Relaxed structures: P63/mmc Ti3AlC2(0001) on P4/mbm Nb3B2(100)

12 cells of Ti3AlC2(0001) on 5 of Nb3B2(100), with [11-20] along [010]; the film is strained by +3.2% and +1.0% in the plane and −1.1% along its normal. The learned potential PET-MAD placed the film on the substrate, for up to three pairs of terminations. DFT then relaxed up to 6 Å on each side of the interface, with the rest of the substrate held and the rest of the film rigid, and the same atoms of each slab alone.

The interface (Al24B40C48Nb60Ti72), relaxed in r2SCAN+rVV10:
244
Lattice="0 6.195 0 -16.445 0 0 0 0 43.2" pbc="T T F"
Nb -14.801 0.939 7
Nb -11.511 0.939 7
Nb -8.223 0.939 7
Nb -4.934 0.939 7
Nb -1.645 0.939 7
B -13.157 5.634 7.493
B -9.868 5.634 7.493
B -6.579 5.634 7.493
B -3.29 5.634 7.493
B 0 5.634 7.493
Nb -13.155 3.101 7.813
Nb -9.866 3.101 7.813
Nb -6.577 3.101 7.813
Nb -3.288 3.101 7.813
Nb 0.001 3.101 7.813
B -13.157 0.735 8.677
B -9.868 0.735 8.677
B -6.579 0.735 8.677
B -3.29 0.735 8.677
B -0.001 0.735 8.677
Nb -14.8 5.103 9.093
Nb -11.511 5.103 9.093
Nb -8.222 5.103 9.093
Nb -4.933 5.103 9.093
Nb -1.644 5.103 9.093
Nb -14.799 2.001 9.938
Nb -11.51 2.001 9.938
Nb -8.221 2.001 9.938
Nb -4.932 2.001 9.938
Nb -1.643 2.001 9.938
B -13.156 3.747 10.381
B -9.867 3.747 10.381
B -6.578 3.747 10.381
B -3.289 3.747 10.381
B 0 3.747 10.381
Nb -13.156 0.007 11.052
Nb -9.867 0.007 11.052
Nb -6.578 0.007 11.052
Nb -3.289 0.007 11.052
Nb 0 0.007 11.052
B -13.156 2.443 11.691
B -9.867 2.443 11.691
B -6.578 2.443 11.691
B -3.289 2.443 11.691
B 0 2.443 11.691
Nb -14.801 4.204 12.143
Nb -11.511 4.204 12.143
Nb -8.223 4.204 12.143
Nb -4.934 4.204 12.143
Nb -1.645 4.204 12.143
Nb -14.801 1.107 13.027
Nb -11.511 1.107 13.027
Nb -8.223 1.107 13.027
Nb -4.934 1.107 13.027
Nb -1.645 1.107 13.027
B -16.443 5.544 13.49
B -13.152 5.542 13.507
B -9.867 5.539 13.508
B -6.581 5.544 13.497
B -3.293 5.54 13.487
Nb -16.439 3.1 14.108
Nb -13.154 3.103 14.144
Nb -9.866 3.105 14.148
Nb -6.584 3.102 14.121
Nb -3.293 3.106 14.121
B -6.577 0.647 14.807
B -0.002 0.645 14.801
B -13.15 0.657 14.821
B -9.873 0.655 14.823
B -3.295 0.652 14.79
Nb -14.802 5.115 15.23
Nb -8.219 5.113 15.242
Nb -4.934 5.114 15.215
Nb -1.649 5.12 15.206
Nb -11.512 5.123 15.251
Nb -14.781 1.964 16.11
Nb -8.238 1.966 16.113
Nb -4.925 1.964 16.087
Nb -1.668 1.963 16.077
Nb -11.513 1.983 16.161
B -0.026 3.773 16.423
B -3.315 3.747 16.488
B -13.188 3.781 16.526
B -9.841 3.767 16.532
B -6.524 3.784 16.463
Nb -3.316 0.031 17.318
Nb -13.112 0.046 17.397
Nb -9.902 0.062 17.377
Nb -6.569 0.131 17.397
Nb -0.014 0.138 17.369
B -6.577 2.536 17.729
B -0.022 2.548 17.711
B -3.273 2.447 17.88
B -13.219 2.533 17.923
B -9.805 2.518 17.97
Nb -1.644 4.16 18.029
Nb -8.124 4.257 18.048
Nb -11.517 4.143 18.102
Nb -4.922 4.115 18.138
Nb -14.927 4.237 18.052
Ti -11.457 2.187 20.044
Ti -14.185 0.693 20.116
Ti -8.729 0.706 20.09
Ti -3.234 0.694 20.13
Ti -6.063 2.233 20.101
Ti -0.475 2.296 20.107
Ti -6.075 5.437 20.232
Ti -0.462 5.367 20.239
Ti -14.005 3.81 20.284
Ti -8.864 3.789 20.317
Ti -3.157 3.808 20.258
Ti -11.471 5.419 20.303
C -5.095 3.815 21.099
C -15.995 0.743 21.205
C -10.518 0.73 21.245
C -5.051 0.744 21.201
C -13.248 2.214 21.248
C -7.825 2.245 21.212
C -2.289 2.233 21.224
C -15.971 3.802 21.216
C -10.608 3.795 21.287
C -13.272 5.397 21.318
C -7.858 5.374 21.269
C -2.31 5.383 21.276
Ti -12.375 0.73 22.537
Ti -6.914 0.731 22.518
Ti -1.409 0.727 22.514
Ti -9.648 2.25 22.525
Ti -15.098 2.263 22.507
Ti -4.159 2.257 22.496
Ti -6.906 3.811 22.516
Ti -1.392 3.81 22.538
Ti -15.097 5.37 22.529
Ti -4.153 5.383 22.513
Ti -12.355 3.794 22.559
Ti -9.63 5.381 22.551
C -14.202 0.72 23.808
C -8.722 0.721 23.807
C -3.244 0.722 23.791
C -11.46 2.265 23.815
C -5.98 2.272 23.787
C -0.494 2.268 23.799
C -14.203 3.813 23.812
C -8.719 3.815 23.811
C -3.242 3.816 23.787
C -11.464 5.364 23.826
C -5.979 5.364 23.792
C -0.495 5.366 23.805
Ti -16.026 0.719 24.86
Ti -10.544 0.719 24.86
Ti -5.062 0.719 24.86
Ti -13.285 2.268 24.86
Ti -7.803 2.268 24.86
Ti -2.321 2.268 24.86
Ti -16.026 3.817 24.86
Ti -10.544 3.817 24.86
Ti -5.062 3.817 24.86
Ti -13.285 5.365 24.86
Ti -7.803 5.365 24.86
Ti -2.321 5.365 24.86
Al -12.366 0.72 27.126
Al -6.884 0.72 27.126
Al -1.402 0.72 27.126
Al -15.107 2.269 27.126
Al -9.625 2.269 27.126
Al -4.143 2.269 27.126
Al -12.366 3.817 27.126
Al -6.884 3.817 27.126
Al -1.402 3.817 27.126
Al -15.107 5.366 27.126
Al -9.625 5.366 27.126
Al -4.143 5.366 27.126
Ti -16.025 0.719 29.393
Ti -10.544 0.719 29.393
Ti -5.062 0.719 29.393
Ti -13.285 2.268 29.393
Ti -7.803 2.268 29.393
Ti -2.321 2.268 29.393
Ti -16.025 3.817 29.393
Ti -10.544 3.817 29.393
Ti -5.062 3.817 29.393
Ti -13.285 5.365 29.393
Ti -7.803 5.365 29.393
Ti -2.321 5.365 29.393
C -14.2 0.718 30.446
C -8.718 0.718 30.446
C -3.237 0.718 30.446
C -11.459 2.267 30.446
C -5.978 2.267 30.446
C -0.496 2.267 30.446
C -14.2 3.816 30.446
C -8.718 3.816 30.446
C -3.237 3.816 30.446
C -11.459 5.365 30.446
C -5.978 5.365 30.446
C -0.496 5.365 30.446
Ti -12.374 0.718 31.721
Ti -6.893 0.718 31.721
Ti -1.411 0.718 31.721
Ti -15.115 2.267 31.721
Ti -9.633 2.267 31.721
Ti -4.152 2.267 31.721
Ti -12.374 3.815 31.721
Ti -6.893 3.815 31.721
Ti -1.411 3.815 31.721
Ti -15.115 5.364 31.721
Ti -9.633 5.364 31.721
Ti -4.152 5.364 31.721
C -16.024 0.717 32.994
C -10.543 0.717 32.994
C -5.061 0.717 32.994
C -13.283 2.266 32.994
C -7.802 2.266 32.994
C -2.32 2.266 32.994
C -16.024 3.814 32.994
C -10.543 3.814 32.994
C -5.061 3.814 32.994
C -13.283 5.363 32.994
C -7.802 5.363 32.994
C -2.32 5.363 32.994
Ti -14.199 0.718 34.055
Ti -8.717 0.718 34.055
Ti -3.236 0.718 34.055
Ti -11.458 2.266 34.055
Ti -5.977 2.266 34.055
Ti -0.495 2.266 34.055
Ti -14.199 3.815 34.055
Ti -8.717 3.815 34.055
Ti -3.236 3.815 34.055
Ti -11.458 5.364 34.055
Ti -5.977 5.364 34.055
Ti -0.495 5.364 34.055
Al -12.376 0.721 36.278
Al -6.895 0.721 36.278
Al -1.413 0.721 36.278
Al -15.117 2.27 36.278
Al -9.635 2.27 36.278
Al -4.154 2.27 36.278
Al -12.376 3.819 36.278
Al -6.895 3.819 36.278
Al -1.413 3.819 36.278
Al -15.117 5.367 36.278
Al -9.635 5.367 36.278
Al -4.154 5.367 36.278
